Relaxed structures from a DFT study of the reaction SiH2Cl2(g) → SiHCl2* + H* (dissociative adsorption; SiHCl2 goes to the Ge rest atom and H to the Ge adatom) at an adatom and the nearest rest atom (bare Ge and bare Ge) on clean Ge(111)-2×2 with adatoms

They can include metastable forms and reference structures, such as a clean host or a free molecule. Learned potentials proposed many of the starting structures, and made any amorphous part.

A slab (Cl2Ge99H14Si), relaxed in r2SCAN+rVV10 with the first 36 atoms held:
116
Lattice="13.8573 0 0 6.9286 12.0007 0 0 0 30" pbc="T T F"
H 0 0 6
H 6.929 0 6
H 3.464 2 6
H 10.393 2 6
H 6.929 4 6
H 13.857 4 6
H 3.464 6 6
H 10.393 6 6
H 6.929 8.001 6
H 13.857 8.001 6
H 10.393 10.001 6
H 17.322 10.001 6
Ge 0 0 7.54
Ge 6.929 0 7.54
Ge 3.464 2 7.54
Ge 10.393 2 7.54
Ge 6.929 4 7.54
Ge 13.857 4 7.54
Ge 3.464 6 7.54
Ge 10.393 6 7.54
Ge 6.929 8.001 7.54
Ge 13.857 8.001 7.54
Ge 10.393 10.001 7.54
Ge 17.322 10.001 7.54
Ge 2.309 0 8.357
Ge 9.238 0 8.357
Ge 5.774 2 8.357
Ge 12.703 2 8.357
Ge 2.309 4 8.357
Ge 9.238 4 8.357
Ge 5.774 6 8.357
Ge 12.703 6 8.357
Ge 9.238 8.001 8.357
Ge 16.167 8.001 8.357
Ge 5.774 10.001 8.357
Ge 12.703 10.001 8.357
Ge 2.304 0.008 10.807
Ge 5.774 2 10.76
Ge 12.712 2.001 10.808
Ge 2.305 3.992 10.808
Ge 9.234 4.009 10.807
Ge 5.783 6 10.807
Ge 12.703 6.001 10.76
Ge 9.234 7.993 10.808
Ge 16.163 8.008 10.807
Ge 5.774 10.001 10.76
Ge 12.711 10.001 10.808
Ge 16.163 11.993 10.808
Ge 4.63 0.019 11.595
Ge 8.062 2 11.595
Ge 4.631 3.979 11.596
Ge 11.56 4.02 11.596
Ge 14.99 5.999 11.596
Ge 4.632 8.019 11.595
Ge 11.559 7.98 11.596
Ge 8.061 10 11.596
Ge 18.489 11.981 11.595
Ge 1.155 2 11.67
Ge 8.084 6 11.67
Ge 15.012 10 11.668
Ge 4.659 0.074 14.045
Ge 7.999 2.003 14.045
Ge 4.662 3.926 14.046
Ge 11.59 4.075 14.047
Ge 14.926 6 14.046
Ge 11.59 7.926 14.047
Ge 4.663 8.073 14.046
Ge 7.997 10.001 14.047
Ge 18.521 11.927 14.046
Ge 1.154 2.001 14.146
Ge 8.083 6.002 14.146
Ge 15.012 10 14.143
Ge 10.395 1.999 14.476
Ge 3.465 5.998 14.474
Ge 10.393 9.999 14.476
Ge 0.004 0.006 15.004
Ge 3.456 2 15.003
Ge 6.933 4.007 15.003
Ge 13.861 3.993 15.004
Ge 10.385 6 15.005
Ge 6.933 7.994 15.005
Ge 13.861 8.005 15
Ge 17.316 10 14.996
Ge 13.861 11.996 14.993
Ge 10.386 2.023 16.867
Ge 17.32 6.007 16.865
Ge 10.379 10.017 16.867
Ge 6.841 0.152 17.491
Ge 3.63 2.009 17.505
Ge 6.838 3.861 17.506
Ge 13.77 4.151 17.507
Ge 10.562 6.008 17.508
Ge 13.767 7.858 17.5
Ge 6.842 8.151 17.509
Ge 17.49 10.008 17.495
Ge 20.695 11.859 17.507
Ge 9.29 0.098 18.011
Ge 12.593 2.004 18.029
Ge 9.284 3.919 18.037
Ge 16.218 4.098 18.029
Ge 5.665 6.005 18.031
Ge 16.217 7.915 18.016
Ge 9.292 8.097 18.03
Ge 12.593 10.005 18.013
Ge 9.286 11.921 18.036
Ge 5.773 2 18.759
Ge 12.703 6.006 18.768
Ge 19.624 10.004 18.766
Ge 10.387 1.994 19.462
Ge 17.315 6.01 19.459
Ge 10.402 10.005 19.462
H 15.218 9.876 19.885
H 13.867 11.665 20.904
Si 14.683 10.458 21.131
Cl 13.535 9.031 22.038
Cl 16.269 10.946 22.322

A slab (Cl2Ge99H14Si), relaxed in r2SCAN+rVV10 with the first 36 atoms held:
116
Lattice="13.8573 0 0 6.9286 12.0007 0 0 0 30" pbc="T T F"
H 0 0 6
H 6.929 0 6
H 3.464 2 6
H 10.393 2 6
H 6.929 4 6
H 13.857 4 6
H 3.464 6 6
H 10.393 6 6
H 6.929 8.001 6
H 13.857 8.001 6
H 10.393 10.001 6
H 17.322 10.001 6
Ge 0 0 7.54
Ge 6.929 0 7.54
Ge 3.464 2 7.54
Ge 10.393 2 7.54
Ge 6.929 4 7.54
Ge 13.857 4 7.54
Ge 3.464 6 7.54
Ge 10.393 6 7.54
Ge 6.929 8.001 7.54
Ge 13.857 8.001 7.54
Ge 10.393 10.001 7.54
Ge 17.322 10.001 7.54
Ge 2.309 0 8.357
Ge 9.238 0 8.357
Ge 5.774 2 8.357
Ge 12.703 2 8.357
Ge 2.309 4 8.357
Ge 9.238 4 8.357
Ge 5.774 6 8.357
Ge 12.703 6 8.357
Ge 9.238 8.001 8.357
Ge 16.167 8.001 8.357
Ge 5.774 10.001 8.357
Ge 12.703 10.001 8.357
Ge 2.305 0.007 10.807
Ge 5.775 1.999 10.759
Ge 12.711 1.999 10.808
Ge 2.305 3.992 10.808
Ge 9.235 4.008 10.807
Ge 5.783 6 10.808
Ge 12.704 5.999 10.759
Ge 9.235 7.993 10.807
Ge 16.164 8.007 10.807
Ge 5.774 9.999 10.76
Ge 12.712 9.999 10.808
Ge 16.163 11.993 10.808
Ge 4.631 0.018 11.595
Ge 8.062 1.999 11.595
Ge 4.632 3.978 11.595
Ge 11.561 4.018 11.597
Ge 14.991 5.999 11.597
Ge 4.632 8.018 11.597
Ge 11.561 7.977 11.596
Ge 8.061 9.998 11.596
Ge 18.489 11.979 11.597
Ge 1.155 1.999 11.669
Ge 8.085 6 11.668
Ge 15.014 9.999 11.668
Ge 4.659 0.072 14.044
Ge 7.999 2.001 14.043
Ge 4.662 3.923 14.045
Ge 11.59 4.072 14.049
Ge 14.927 6 14.047
Ge 11.591 7.923 14.047
Ge 4.661 8.073 14.048
Ge 7.998 10 14.045
Ge 18.521 11.924 14.048
Ge 1.154 2.001 14.145
Ge 8.085 6.001 14.144
Ge 15.014 9.999 14.143
Ge 10.394 1.996 14.475
Ge 3.466 5.996 14.472
Ge 10.393 9.995 14.474
Ge 0.005 0.006 15.004
Ge 3.457 1.997 15.001
Ge 6.935 4.006 14.998
Ge 13.861 3.993 15.004
Ge 10.387 5.998 15.005
Ge 6.933 7.993 15.003
Ge 13.863 8.006 15.004
Ge 17.315 9.999 15.004
Ge 13.861 11.993 14.992
Ge 10.392 2.018 16.867
Ge 17.313 6.02 16.864
Ge 10.387 10.018 16.865
Ge 6.844 0.153 17.488
Ge 3.63 2.008 17.503
Ge 6.843 3.864 17.498
Ge 13.773 4.151 17.509
Ge 10.56 6.009 17.509
Ge 13.769 7.864 17.507
Ge 6.845 8.152 17.502
Ge 17.489 10.011 17.506
Ge 20.7 11.861 17.507
Ge 9.289 0.101 18.024
Ge 12.596 2.004 18.027
Ge 9.288 3.917 18.035
Ge 16.222 4.1 18.024
Ge 5.665 6.005 18.022
Ge 16.217 7.919 18.033
Ge 9.292 8.1 18.024
Ge 12.594 10.01 18.022
Ge 9.29 11.919 18.037
Ge 5.777 2.006 18.746
Ge 12.702 6.008 18.764
Ge 5.775 10.004 18.76
Ge 10.383 2.001 19.464
Ge 3.468 5.999 19.458
Ge 10.394 10.01 19.463
H 14.071 11.492 20.522
Si 13.796 11.948 21.898
Cl 4.851 0.194 22.134
Cl 7.841 1.714 22.223
H 14.251 10.983 22.914

A slab (Cl2Ge99H14Si), relaxed in r2SCAN+rVV10 with the first 36 atoms held:
116
Lattice="13.8573 0 0 6.9286 12.0007 0 0 0 30" pbc="T T F"
H 0 0 6
H 6.929 0 6
H 3.464 2 6
H 10.393 2 6
H 6.929 4 6
H 13.857 4 6
H 3.464 6 6
H 10.393 6 6
H 6.929 8.001 6
H 13.857 8.001 6
H 10.393 10.001 6
H 17.322 10.001 6
Ge 0 0 7.54
Ge 6.929 0 7.54
Ge 3.464 2 7.54
Ge 10.393 2 7.54
Ge 6.929 4 7.54
Ge 13.857 4 7.54
Ge 3.464 6 7.54
Ge 10.393 6 7.54
Ge 6.929 8.001 7.54
Ge 13.857 8.001 7.54
Ge 10.393 10.001 7.54
Ge 17.322 10.001 7.54
Ge 2.309 0 8.357
Ge 9.238 0 8.357
Ge 5.774 2 8.357
Ge 12.703 2 8.357
Ge 2.309 4 8.357
Ge 9.238 4 8.357
Ge 5.774 6 8.357
Ge 12.703 6 8.357
Ge 9.238 8.001 8.357
Ge 16.167 8.001 8.357
Ge 5.774 10.001 8.357
Ge 12.703 10.001 8.357
Ge 2.306 0.011 10.807
Ge 5.775 2.003 10.76
Ge 12.713 2.004 10.808
Ge 2.307 3.996 10.807
Ge 9.235 4.012 10.807
Ge 5.784 6.003 10.808
Ge 12.704 6.004 10.76
Ge 9.235 7.996 10.808
Ge 16.164 8.011 10.807
Ge 5.776 10.003 10.76
Ge 12.713 10.004 10.808
Ge 16.164 11.996 10.807
Ge 4.633 0.022 11.596
Ge 8.063 2.002 11.595
Ge 4.633 3.983 11.596
Ge 11.561 4.023 11.595
Ge 14.991 6.003 11.595
Ge 4.633 8.023 11.596
Ge 11.561 7.983 11.596
Ge 8.063 10.003 11.597
Ge 18.491 11.983 11.594
Ge 1.157 2.003 11.669
Ge 8.085 6.003 11.67
Ge 15.015 10.003 11.669
Ge 4.663 0.079 14.047
Ge 8 2.005 14.046
Ge 4.664 3.931 14.046
Ge 11.593 4.08 14.047
Ge 14.928 6.006 14.045
Ge 11.593 7.931 14.047
Ge 4.663 8.078 14.047
Ge 8 10.005 14.048
Ge 18.522 11.929 14.045
Ge 1.157 2.005 14.144
Ge 8.085 6.006 14.146
Ge 15.014 10.005 14.143
Ge 10.397 2.002 14.47
Ge 3.467 6.002 14.474
Ge 10.396 10.004 14.477
Ge 0.007 0.01 15.002
Ge 3.459 2.004 15.002
Ge 6.935 4.011 15.002
Ge 13.864 3.998 15.002
Ge 10.388 6.005 15.003
Ge 6.934 7.998 15.004
Ge 13.864 8.012 15.002
Ge 17.317 10.004 15.002
Ge 13.864 11.998 14.999
Ge 10.386 2.019 16.863
Ge 17.304 6.023 16.862
Ge 10.382 10.015 16.868
Ge 6.845 0.153 17.501
Ge 3.63 2.014 17.503
Ge 6.839 3.866 17.502
Ge 13.776 4.155 17.505
Ge 10.562 6.013 17.505
Ge 13.768 7.867 17.504
Ge 6.842 8.15 17.507
Ge 17.491 10.012 17.504
Ge 20.698 11.863 17.504
Ge 9.292 0.102 18.022
Ge 12.596 2.009 18.021
Ge 9.288 3.924 18.025
Ge 16.222 4.105 18.031
Ge 5.658 6.007 18.016
Ge 16.213 7.926 18.03
Ge 9.289 8.099 18.028
Ge 12.592 10.009 18.026
Ge 9.288 11.923 18.032
Ge 5.775 2.005 18.755
Ge 12.706 6.007 18.76
Ge 19.632 10.005 18.762
Ge 10.397 2.011 19.454
Ge 3.475 6.01 19.46
Ge 10.391 10.007 19.46
Cl 7.901 5.993 20.982
H 7.822 3.136 21.294
Si 7.382 4.323 22.047
Cl 5.355 4.241 22.286
H 7.996 4.424 23.382

A slab (Cl2Ge99H14Si), relaxed in r2SCAN+rVV10 with the first 36 atoms held:
116
Lattice="13.8573 0 0 6.9286 12.0007 0 0 0 30" pbc="T T F"
H 0 0 6
H 6.929 0 6
H 3.464 2 6
H 10.393 2 6
H 6.929 4 6
H 13.857 4 6
H 3.464 6 6
H 10.393 6 6
H 6.929 8.001 6
H 13.857 8.001 6
H 10.393 10.001 6
H 17.322 10.001 6
Ge 0 0 7.54
Ge 6.929 0 7.54
Ge 3.464 2 7.54
Ge 10.393 2 7.54
Ge 6.929 4 7.54
Ge 13.857 4 7.54
Ge 3.464 6 7.54
Ge 10.393 6 7.54
Ge 6.929 8.001 7.54
Ge 13.857 8.001 7.54
Ge 10.393 10.001 7.54
Ge 17.322 10.001 7.54
Ge 2.309 0 8.357
Ge 9.238 0 8.357
Ge 5.774 2 8.357
Ge 12.703 2 8.357
Ge 2.309 4 8.357
Ge 9.238 4 8.357
Ge 5.774 6 8.357
Ge 12.703 6 8.357
Ge 9.238 8.001 8.357
Ge 16.167 8.001 8.357
Ge 5.774 10.001 8.357
Ge 12.703 10.001 8.357
Ge 2.304 0.007 10.812
Ge 5.767 2 10.754
Ge 12.704 2 10.805
Ge 9.237 4.007 10.806
Ge 16.161 3.994 10.812
Ge 5.782 6.003 10.812
Ge 12.707 6.008 10.754
Ge 9.235 7.996 10.812
Ge 16.164 8.006 10.811
Ge 5.778 9.994 10.755
Ge 12.711 9.999 10.812
Ge 16.166 11.995 10.807
Ge 4.631 0.018 11.6
Ge 8.045 1.999 11.579
Ge 4.632 3.98 11.599
Ge 11.569 4.036 11.583
Ge 14.989 5.999 11.607
Ge 4.63 8.021 11.606
Ge 11.56 7.98 11.605
Ge 8.06 10.001 11.606
Ge 18.497 11.965 11.585
Ge 15.005 1.999 11.665
Ge 8.087 6 11.665
Ge 15.016 10 11.667
Ge 8.019 2 14.012
Ge 11.586 4.069 14.016
Ge 18.514 11.933 14.018
Ge 4.667 0.063 14.057
Ge 14.99 2 14.14
Ge 4.667 3.936 14.056
Ge 8.093 6.01 14.14
Ge 14.919 5.991 14.065
Ge 11.584 7.917 14.064
Ge 18.511 8.086 14.065
Ge 7.989 10.011 14.064
Ge 15.022 9.992 14.143
Ge 10.402 2.001 14.437
Ge 17.318 6.004 14.489
Ge 10.387 9.992 14.49
Ge 13.842 0.013 15.024
Ge 3.442 1.999 14.962
Ge 6.954 4.006 14.978
Ge 13.843 3.987 15.022
Ge 10.389 5.982 15.02
Ge 6.93 7.993 15.006
Ge 13.86 8.007 15.01
Ge 17.317 10.019 15.024
Ge 13.883 11.994 14.982
Ge 10.392 2.006 16.764
Ge 17.301 6.029 16.887
Ge 10.38 10.003 16.887
Ge 6.963 0.02 17.481
Ge 3.464 2.007 17.451
Ge 6.956 3.986 17.477
Ge 13.722 4.119 17.533
Ge 10.554 5.971 17.53
Ge 13.77 7.849 17.516
Ge 6.846 8.161 17.51
Ge 17.483 10.041 17.535
Ge 20.647 11.884 17.536
Ge 16.215 7.94 18.046
Ge 9.291 8.073 18.035
Ge 9.39 0.198 18.104
Ge 12.475 2.001 18.093
Ge 9.384 3.812 18.1
Ge 16.174 4.132 18.058
Ge 5.652 6.03 18.055
Ge 12.581 9.979 18.062
Ge 9.243 11.88 18.065
Ge 5.768 2.001 18.22
Ge 12.697 6.001 18.775
Ge 19.628 9.998 18.78
Ge 17.312 6.019 19.494
Ge 10.378 9.985 19.494
Ge 10.4 2.006 19.647
H 5.751 2.004 19.759
Si 10.164 1.852 22.021
Cl 8.15 1.757 22.42
Cl 11.069 0.127 22.662
H 10.72 2.975 22.808

A slab (Cl2Ge99H14Si), relaxed in r2SCAN+rVV10 with the first 36 atoms held:
116
Lattice="13.8573 0 0 6.9286 12.0007 0 0 0 30" pbc="T T F"
H 0 0 6
H 6.929 0 6
H 3.464 2 6
H 10.393 2 6
H 6.929 4 6
H 13.857 4 6
H 3.464 6 6
H 10.393 6 6
H 6.929 8.001 6
H 13.857 8.001 6
H 10.393 10.001 6
H 17.322 10.001 6
Ge 0 0 7.54
Ge 6.929 0 7.54
Ge 3.464 2 7.54
Ge 10.393 2 7.54
Ge 6.929 4 7.54
Ge 13.857 4 7.54
Ge 3.464 6 7.54
Ge 10.393 6 7.54
Ge 6.929 8.001 7.54
Ge 13.857 8.001 7.54
Ge 10.393 10.001 7.54
Ge 17.322 10.001 7.54
Ge 2.309 0 8.357
Ge 9.238 0 8.357
Ge 5.774 2 8.357
Ge 12.703 2 8.357
Ge 2.309 4 8.357
Ge 9.238 4 8.357
Ge 5.774 6 8.357
Ge 12.703 6 8.357
Ge 9.238 8.001 8.357
Ge 16.167 8.001 8.357
Ge 5.774 10.001 8.357
Ge 12.703 10.001 8.357
Ge 2.304 0.007 10.812
Ge 5.767 2 10.754
Ge 12.704 2.001 10.805
Ge 9.237 4.007 10.806
Ge 16.161 3.994 10.812
Ge 5.782 6.002 10.812
Ge 12.707 6.007 10.754
Ge 9.235 7.996 10.812
Ge 16.164 8.005 10.811
Ge 5.778 9.993 10.754
Ge 12.711 9.999 10.812
Ge 16.166 11.995 10.806
Ge 4.631 0.018 11.6
Ge 8.045 1.999 11.578
Ge 4.632 3.98 11.6
Ge 11.569 4.035 11.583
Ge 14.989 5.999 11.607
Ge 4.63 8.02 11.606
Ge 11.559 7.979 11.606
Ge 8.06 10.001 11.606
Ge 18.498 11.965 11.583
Ge 15.005 2 11.665
Ge 8.087 6 11.667
Ge 15.015 10 11.666
Ge 8.018 2.001 14.011
Ge 11.585 4.068 14.017
Ge 18.515 11.933 14.016
Ge 4.666 0.062 14.058
Ge 14.99 2.001 14.14
Ge 4.667 3.936 14.056
Ge 8.094 6.011 14.141
Ge 14.918 5.991 14.066
Ge 11.584 7.916 14.064
Ge 18.511 8.084 14.064
Ge 7.989 10.011 14.065
Ge 15.022 9.992 14.141
Ge 10.401 1.998 14.436
Ge 17.317 6.004 14.492
Ge 10.387 9.992 14.493
Ge 13.843 0.013 15.023
Ge 3.442 1.999 14.963
Ge 6.955 4.006 14.98
Ge 13.842 3.987 15.023
Ge 10.389 5.982 15.023
Ge 6.93 7.993 15.007
Ge 13.86 8.008 15.009
Ge 17.317 10.019 15.021
Ge 13.883 11.994 14.981
Ge 10.392 2.009 16.763
Ge 17.304 6.026 16.89
Ge 10.381 10.002 16.89
Ge 6.961 0.02 17.48
Ge 3.464 2.007 17.452
Ge 6.96 3.986 17.478
Ge 13.722 4.123 17.534
Ge 10.556 5.97 17.534
Ge 13.771 7.848 17.514
Ge 6.847 8.16 17.513
Ge 17.482 10.039 17.531
Ge 20.648 11.889 17.534
Ge 16.215 7.939 18.047
Ge 9.292 8.071 18.04
Ge 9.389 0.196 18.099
Ge 12.474 2.006 18.092
Ge 9.387 3.811 18.104
Ge 16.174 4.131 18.061
Ge 5.654 6.029 18.06
Ge 12.582 9.978 18.064
Ge 9.243 11.881 18.067
Ge 5.769 2.003 18.221
Ge 12.699 6.005 18.781
Ge 19.627 10.001 18.774
Ge 17.312 6.019 19.497
Ge 10.379 9.984 19.496
Ge 10.4 2.003 19.645
H 5.752 2.004 19.76
Si 10.178 2.183 22.019
Cl 8.186 1.956 22.468
Cl 10.797 4.058 22.575
H 10.934 1.2 22.826

A slab (Cl2Ge99H14Si), relaxed in r2SCAN+rVV10 with the first 36 atoms held:
116
Lattice="13.8573 0 0 6.9286 12.0007 0 0 0 30" pbc="T T F"
H 0 0 6
H 6.929 0 6
H 3.464 2 6
H 10.393 2 6
H 6.929 4 6
H 13.857 4 6
H 3.464 6 6
H 10.393 6 6
H 6.929 8.001 6
H 13.857 8.001 6
H 10.393 10.001 6
H 17.322 10.001 6
Ge 0 0 7.54
Ge 6.929 0 7.54
Ge 3.464 2 7.54
Ge 10.393 2 7.54
Ge 6.929 4 7.54
Ge 13.857 4 7.54
Ge 3.464 6 7.54
Ge 10.393 6 7.54
Ge 6.929 8.001 7.54
Ge 13.857 8.001 7.54
Ge 10.393 10.001 7.54
Ge 17.322 10.001 7.54
Ge 2.309 0 8.357
Ge 9.238 0 8.357
Ge 5.774 2 8.357
Ge 12.703 2 8.357
Ge 2.309 4 8.357
Ge 9.238 4 8.357
Ge 5.774 6 8.357
Ge 12.703 6 8.357
Ge 9.238 8.001 8.357
Ge 16.167 8.001 8.357
Ge 5.774 10.001 8.357
Ge 12.703 10.001 8.357
Ge 2.303 0.007 10.812
Ge 5.766 2 10.753
Ge 12.704 2 10.806
Ge 9.237 4.006 10.806
Ge 16.161 3.993 10.812
Ge 5.783 6.003 10.812
Ge 12.706 6.006 10.755
Ge 9.235 7.996 10.811
Ge 16.164 8.005 10.811
Ge 5.777 9.995 10.755
Ge 12.711 9.999 10.812
Ge 16.166 11.995 10.807
Ge 4.631 0.018 11.599
Ge 8.045 1.999 11.577
Ge 4.632 3.98 11.599
Ge 11.569 4.034 11.585
Ge 14.989 5.999 11.606
Ge 4.631 8.021 11.605
Ge 11.56 7.979 11.605
Ge 8.06 10 11.605
Ge 18.497 11.965 11.586
Ge 15.004 1.999 11.665
Ge 8.087 6 11.665
Ge 15.016 10 11.666
Ge 8.017 2 14.01
Ge 11.586 4.067 14.02
Ge 18.514 11.934 14.021
Ge 4.668 0.064 14.056
Ge 14.989 2 14.14
Ge 4.668 3.936 14.056
Ge 8.094 6.011 14.14
Ge 14.919 5.99 14.064
Ge 11.585 7.916 14.063
Ge 18.512 8.085 14.064
Ge 7.991 10.012 14.064
Ge 15.023 9.991 14.141
Ge 10.398 2 14.439
Ge 17.318 6.004 14.487
Ge 10.39 9.993 14.487
Ge 13.844 0.012 15.024
Ge 3.442 1.999 14.96
Ge 6.956 4.007 14.978
Ge 13.844 3.987 15.024
Ge 10.39 5.982 15.021
Ge 6.932 7.993 15.006
Ge 13.861 8.007 15.008
Ge 17.318 10.018 15.025
Ge 13.884 11.993 14.979
Ge 10.395 2.005 16.766
Ge 17.299 6.027 16.884
Ge 10.372 9.999 16.885
Ge 6.965 0.016 17.478
Ge 3.464 2.007 17.45
Ge 6.959 3.989 17.477
Ge 13.72 4.116 17.535
Ge 10.56 5.977 17.532
Ge 13.769 7.846 17.514
Ge 6.845 8.161 17.512
Ge 17.487 10.037 17.537
Ge 20.646 11.889 17.536
Ge 16.215 7.938 18.045
Ge 9.29 8.074 18.038
Ge 9.394 0.193 18.104
Ge 12.473 2.001 18.095
Ge 9.391 3.817 18.099
Ge 16.173 4.131 18.059
Ge 5.648 6.03 18.055
Ge 12.578 9.976 18.058
Ge 9.242 11.881 18.064
Ge 5.771 2 18.211
Ge 12.701 6.001 18.78
Ge 5.774 10 18.781
Ge 17.309 6.016 19.491
Ge 10.381 9.987 19.49
Ge 10.409 2.004 19.65
H 5.755 2 19.751
Si 10.676 1.918 22.027
Cl 11.289 0.022 22.515
Cl 12.137 3.264 22.543
H 9.478 2.228 22.839
